Relaxed point defects in BeCN2 (I-42d)

Each is one defect in a periodic cell, named by the atoms that it adds and removes. Nearby atoms may have rearranged, and its site needn't be the most stable one. Unless it was free, the lattice is the bulk crystal's, which may come from another functional.

One interstitial H atom (Be32C32HN64, charge +1), loosely relaxed in r2SCAN+rVV10:
129
Lattice="0 -7.4872 -6.9437 -7.4872 0 -6.9437 7.4872 0 -6.9437" pbc="T T T"
N -0.947 -6.727 -18.229
Be 1.892 -5.623 -17.32
N -2.974 -6.557 -16.497
N 0.772 -6.553 -16.497
N -0.768 -4.681 -16.495
C 0.002 -5.618 -15.619
Be -1.87 -3.74 -15.62
N -4.667 -6.385 -14.772
N -0.932 -6.388 -14.761
N 2.809 -6.385 -14.759
N -2.802 -4.849 -14.764
N 0.938 -4.848 -14.761
N -0.93 -2.638 -14.755
C -1.867 -5.618 -13.893
C 1.874 -5.616 -13.889
C 5.6 -5.613 -13.896
Be -3.723 -3.734 -13.897
Be 0.004 -3.746 -13.887
Be 3.741 -3.744 -13.888
C -1.87 -1.874 -13.889
C 1.877 -1.883 -13.888
N -6.315 -6.553 -13.002
N -2.635 -6.555 -13.024
N 1.105 -6.551 -13.024
N 4.841 -6.551 -13.023
N -4.826 -4.677 -13.04
N -1.1 -4.683 -13.026
N 2.642 -4.68 -13.022
N -2.634 -2.809 -13.023
N 1.109 -2.809 -13.022
N -1.107 -0.937 -13.014
H -6.277 -5.84 -12.234
Be -3.722 -5.62 -12.154
Be 0.003 -5.617 -12.153
Be 3.737 -5.616 -12.151
C -1.867 -3.749 -12.156
C 1.874 -3.747 -12.151
Be 7.27 -5.522 -12.064
Be 0 -1.885 -12.15
Be 3.76 -1.881 -12.141
C 1.929 -0.078 -12.126
N -4.665 -6.738 -11.281
N -0.933 -6.719 -11.286
N 2.807 -6.722 -11.289
N -6.55 -4.52 -11.293
N -2.804 -4.516 -11.287
N 0.94 -4.516 -11.286
N 4.678 -4.509 -11.285
N -4.682 -2.982 -11.293
N -0.935 -2.98 -11.286
N 2.811 -2.975 -11.284
N -2.812 -0.774 -11.288
N 0.947 -0.786 -11.287
Be -1.865 -5.617 -10.414
Be 1.875 -5.617 -10.419
Be 5.594 -5.614 -10.396
C -3.74 -3.747 -10.421
C 0.004 -3.748 -10.42
C 3.744 -3.742 -10.415
C 7.474 -3.734 -10.402
Be -1.871 -1.876 -10.418
Be 1.88 -1.887 -10.402
Be 5.62 -1.868 -10.405
C 0.008 -0.004 -10.413
N -4.508 -4.682 -9.552
N 2.98 -4.681 -9.552
N -2.975 -2.81 -9.555
N -4.511 -0.939 -9.555
N -0.762 -0.936 -9.557
N -2.965 -6.552 -9.544
N 0.773 -6.554 -9.55
N -0.763 -4.682 -9.546
N -6.717 -2.807 -9.547
N 0.768 -2.812 -9.549
N 4.516 -2.809 -9.547
N 2.984 -0.938 -9.547
C -3.741 -5.618 -8.679
C 0.006 -5.62 -8.689
C 3.756 -5.616 -8.694
Be -5.613 -3.743 -8.677
Be -1.872 -3.744 -8.684
Be 1.88 -3.733 -8.689
C -3.743 -1.874 -8.687
C 0.003 -1.873 -8.682
C 3.749 -1.873 -8.678
Be -1.867 -0.004 -8.683
Be 1.878 -0.004 -8.675
Be 5.62 -0.002 -8.674
N -0.929 -6.379 -7.802
N -2.81 -4.848 -7.817
N 0.946 -4.846 -7.817
N -4.678 -2.642 -7.816
N -0.936 -2.641 -7.818
N 2.813 -2.642 -7.814
N -6.544 -1.088 -7.796
N -2.805 -1.106 -7.821
N 0.938 -1.103 -7.817
N 4.683 -1.104 -7.812
C 1.925 -5.583 -7.011
Be 0.001 -3.733 -6.952
C 1.875 -1.868 -6.951
C -1.869 -1.869 -6.948
Be -3.725 -0.006 -6.949
Be 0.004 -0.001 -6.943
Be 3.74 -0.003 -6.945
Be 7.451 -0.006 -6.934
N -1.13 -4.658 -6.089
N -2.644 -2.8 -6.079
N 1.107 -2.809 -6.084
N -4.826 -0.955 -6.077
N -1.101 -0.937 -6.08
N 2.641 -0.939 -6.08
C -1.892 -3.724 -5.208
C 1.88 -3.731 -5.227
Be 0.002 -1.867 -5.209
Be 3.744 -1.875 -5.212
C -1.865 -0.002 -5.208
C 1.87 -0.002 -5.213
C 5.6 -0.009 -5.21
N -0.936 -2.968 -4.341
N -2.798 -0.772 -4.336
N 0.938 -0.771 -4.343
Be 1.872 -1.873 -3.477
C -3.724 -0.006 -3.46
C 0.003 0 -3.476
C 3.741 -0.003 -3.479
N -0.762 -0.932 -2.6
C 0 -1.865 -1.731
Be 1.877 -0.006 -1.748

One interstitial H atom (Be32C32HN64, charge -1), loosely relaxed in r2SCAN+rVV10:
129
Lattice="0 -7.4872 -6.9437 -7.4872 0 -6.9437 7.4872 0 -6.9437" pbc="T T T"
N -0.947 -6.69 -18.24
C -0.015 -7.482 -17.365
Be 1.875 -5.654 -17.371
N 0.76 -6.55 -16.49
N -2.976 -6.542 -16.495
N -0.768 -4.674 -16.49
Be -1.883 -7.482 -15.618
C -0.003 -5.612 -15.623
Be -1.869 -3.74 -15.616
N -0.943 -6.381 -14.753
N 2.809 -6.373 -14.753
N -4.701 -6.345 -14.773
N -2.811 -4.838 -14.755
N 0.933 -4.839 -14.756
N -0.931 -2.64 -14.75
Be -3.78 -7.471 -13.886
Be -0.004 -7.484 -13.89
Be 3.749 -7.479 -13.889
C -1.883 -5.611 -13.884
C 1.873 -5.605 -13.889
Be 0.004 -3.737 -13.876
C -1.859 -1.863 -13.875
N -6.515 -6.363 -13.194
N -2.651 -6.551 -13.017
N 1.102 -6.544 -13.024
N 4.848 -6.536 -13.032
N -4.867 -4.666 -13.029
N -1.11 -4.677 -13.018
N 2.638 -4.678 -13.02
N -2.64 -2.801 -13.017
N 1.109 -2.806 -13.009
N -1.094 -0.917 -13.022
H -5.904 -6.881 -12.584
C 1.87 -7.478 -12.153
C 5.618 -7.468 -12.156
Be -3.785 -5.65 -12.15
Be 3.748 -5.606 -12.155
C -1.882 -3.743 -12.15
C -1.871 -7.483 -12.138
Be -0.002 -5.606 -12.149
C 1.878 -3.75 -12.136
Be -0.004 -1.865 -12.142
Be 3.689 -1.824 -12.092
C 2.208 -0.525 -11.725
N -0.933 -6.704 -11.286
N 2.804 -6.706 -11.287
N -6.552 -4.515 -11.286
N -2.828 -4.519 -11.294
N 0.928 -4.509 -11.281
N 4.692 -4.511 -11.288
N -4.688 -2.967 -11.287
N -0.951 -2.967 -11.292
N 2.82 -3.02 -11.275
N -2.812 -0.756 -11.291
N -4.637 -6.812 -11.202
N 0.85 -0.82 -11.225
Be 1.978 -1.791 -10.477
C -0.002 -7.474 -10.414
C 3.74 -7.476 -10.417
Be -1.87 -5.599 -10.416
Be 1.867 -5.604 -10.409
Be 5.617 -5.607 -10.418
C 3.751 -3.756 -10.42
C -3.751 -3.742 -10.423
C -0.004 -3.717 -10.418
Be -1.876 -1.859 -10.421
C -3.667 -7.466 -10.331
N -4.514 -4.688 -9.561
N -0.786 -4.659 -9.568
N 2.985 -4.673 -9.554
N -6.721 -2.806 -9.551
N -2.98 -2.8 -9.561
N 0.758 -2.795 -9.557
N -4.52 -0.924 -9.552
N -2.927 -6.524 -9.504
N 0.758 -6.535 -9.55
N 4.524 -2.81 -9.543
N -0.793 -0.919 -9.544
N 3.032 -0.921 -9.474
Be -1.853 -7.473 -8.655
Be 1.862 -7.472 -8.668
C -3.736 -5.598 -8.668
C -0.018 -5.575 -8.702
C 3.736 -5.605 -8.684
Be -5.616 -3.746 -8.689
Be -1.881 -3.724 -8.683
Be 1.869 -3.698 -8.727
C -3.751 -1.866 -8.685
C -0.006 -1.863 -8.698
C 3.758 -1.868 -8.654
Be 1.879 0 -8.676
N 0.925 -4.759 -7.893
N -0.952 -6.348 -7.833
N -2.82 -4.814 -7.807
N -4.684 -2.648 -7.834
N -0.951 -2.624 -7.817
N 2.812 -2.64 -7.807
N -6.556 -1.102 -7.817
N -2.823 -1.091 -7.817
N 0.934 -1.096 -7.818
N 4.699 -1.105 -7.791
Be -0.006 -7.453 -6.972
C -1.876 -5.587 -6.954
C 1.811 -5.525 -7.021
Be -0.012 -3.712 -6.964
Be -3.751 -3.718 -6.929
Be 3.739 -3.74 -6.934
C -5.602 -1.875 -6.946
C -1.888 -1.859 -6.938
C 1.869 -1.866 -6.95
N -1.115 -4.646 -6.089
N -2.65 -2.786 -6.062
N 1.095 -2.795 -6.08
N -4.826 -0.97 -6.14
N -1.107 -0.925 -6.076
N 2.638 -0.927 -6.08
Be -0.03 -5.568 -5.235
C -1.878 -3.724 -5.215
C 1.862 -3.736 -5.213
Be -0.006 -1.862 -5.207
Be 3.741 -1.864 -5.208
N -0.933 -2.967 -4.341
N -2.768 -0.759 -4.305
N 0.934 -0.76 -4.341
C 0.001 -3.742 -3.475
Be -1.86 -1.872 -3.463
Be 1.867 -1.864 -3.469
N -0.766 -0.928 -2.598
C 0.002 -1.867 -1.732

One interstitial H atom (Be32C32HN64, atomic moments summing to 0.7 μB), loosely relaxed in r2SCAN+rVV10:
129
Lattice="0 -7.4872 -6.9437 -7.4872 0 -6.9437 7.4872 0 -6.9437" pbc="T T T"
C -1.864 -7.477 -19.088
N -0.926 -6.712 -18.219
C -3.724 -7.483 -17.361
Be -1.859 -5.609 -17.356
C 0.006 -7.485 -17.349
N -2.952 -6.544 -16.498
N 0.772 -6.546 -16.483
N -0.763 -4.672 -16.484
Be -1.863 -7.483 -15.615
Be 1.877 -7.482 -15.615
Be 5.611 -7.486 -15.621
C -3.727 -5.611 -15.629
C 0.003 -5.609 -15.615
Be -1.87 -3.74 -15.615
N -4.612 -6.437 -14.815
N 2.814 -6.378 -14.751
N -2.807 -4.835 -14.75
N 0.94 -4.839 -14.75
N -0.935 -6.379 -14.748
N -0.938 -2.637 -14.749
Be 0.002 -7.483 -13.882
Be 3.749 -7.482 -13.881
C -1.876 -5.606 -13.884
C 1.876 -5.609 -13.883
Be 0.001 -3.739 -13.88
Be -0.03 -0.018 -13.838
N -2.645 -6.546 -13.019
N 1.109 -6.547 -13.017
N 4.854 -6.544 -13.016
N -1.108 -4.671 -13.014
N 2.644 -4.674 -13.015
N -2.636 -2.79 -13.015
N 1.109 -2.802 -13.019
N -1.107 -0.936 -13.012
N -6.388 -6.56 -12.928
N -4.71 -4.505 -12.823
Be -0.002 -5.61 -12.152
C -1.874 -3.729 -12.151
C 1.877 -7.485 -12.15
Be -7.462 -5.593 -12.128
Be -3.762 -5.635 -12.135
Be 3.75 -5.609 -12.146
C -5.591 -3.692 -12.096
C 1.874 -3.736 -12.149
Be -3.732 -1.852 -12.137
Be 0.007 -1.864 -12.146
C 1.873 -0.007 -12.127
N -4.674 -6.729 -11.264
N -0.948 -6.719 -11.299
N 2.816 -6.717 -11.283
N -6.538 -4.485 -11.255
N -2.808 -4.491 -11.28
N 0.934 -4.502 -11.289
N 4.687 -4.509 -11.282
N -0.933 -2.956 -11.29
N 2.812 -2.97 -11.282
N -2.792 -0.757 -11.281
N 0.941 -0.78 -11.26
N -4.661 -2.916 -11.222
C -0.01 -7.483 -10.438
Be -5.608 -5.608 -10.407
Be -1.891 -5.614 -10.436
Be 1.874 -5.606 -10.429
C -7.483 -3.732 -10.405
C -3.731 -3.72 -10.393
C -0.005 -3.727 -10.429
C 3.75 -3.739 -10.414
Be -5.62 -1.854 -10.392
Be -1.861 -1.861 -10.408
Be 1.877 -1.877 -10.398
C 3.746 -0.002 -10.406
N 0.739 -6.532 -9.615
N -0.805 -4.658 -9.586
N 2.984 -4.68 -9.552
N -4.484 -0.948 -9.564
N -2.97 -6.547 -9.546
N -4.502 -4.668 -9.541
N -6.723 -2.797 -9.536
N -2.953 -2.801 -9.531
N 0.768 -2.815 -9.54
N 4.517 -2.805 -9.545
N -0.762 -0.934 -9.537
N 2.98 -0.936 -9.538
C -0.066 -5.572 -8.752
C -3.739 -5.608 -8.675
Be 1.881 -3.759 -8.671
Be -5.611 -3.736 -8.673
Be -1.871 -3.734 -8.668
C -3.728 -1.869 -8.675
C 0.006 -1.874 -8.671
C 3.745 -1.872 -8.675
C 7.482 -1.872 -8.674
N 0.917 -4.87 -7.866
H 0.984 -6.729 -7.848
N -0.953 -6.373 -7.823
N -2.806 -4.838 -7.806
N -4.669 -2.637 -7.809
N -0.921 -2.648 -7.802
N 2.808 -2.641 -7.81
N -6.547 -1.115 -7.812
N -2.795 -1.104 -7.807
N 0.94 -1.099 -7.808
N 4.68 -1.1 -7.809
C 1.582 -6.044 -7.303
C -1.87 -5.607 -6.942
Be 0.03 -3.761 -6.929
Be -3.738 -3.739 -6.935
Be 3.748 -3.72 -6.937
C -5.609 -1.874 -6.942
C -1.863 -1.875 -6.94
C 1.878 -1.867 -6.939
C 5.615 -1.866 -6.939
Be -3.733 -0.004 -6.943
N -1.091 -4.678 -6.07
N -2.632 -2.807 -6.072
N 1.118 -2.8 -6.069
N -4.844 -0.931 -6.076
N -1.102 -0.933 -6.077
N 2.647 -0.931 -6.072
C -1.862 -3.74 -5.203
Be -3.74 -1.869 -5.205
Be 0.003 -1.87 -5.209
C -1.878 0.001 -5.212
N -0.932 -2.965 -4.337
N -2.808 -0.771 -4.337
N 0.937 -0.769 -4.342
Be -1.871 -1.869 -3.468
N -0.771 -0.93 -2.604
Be 1.913 -0.036 -1.808
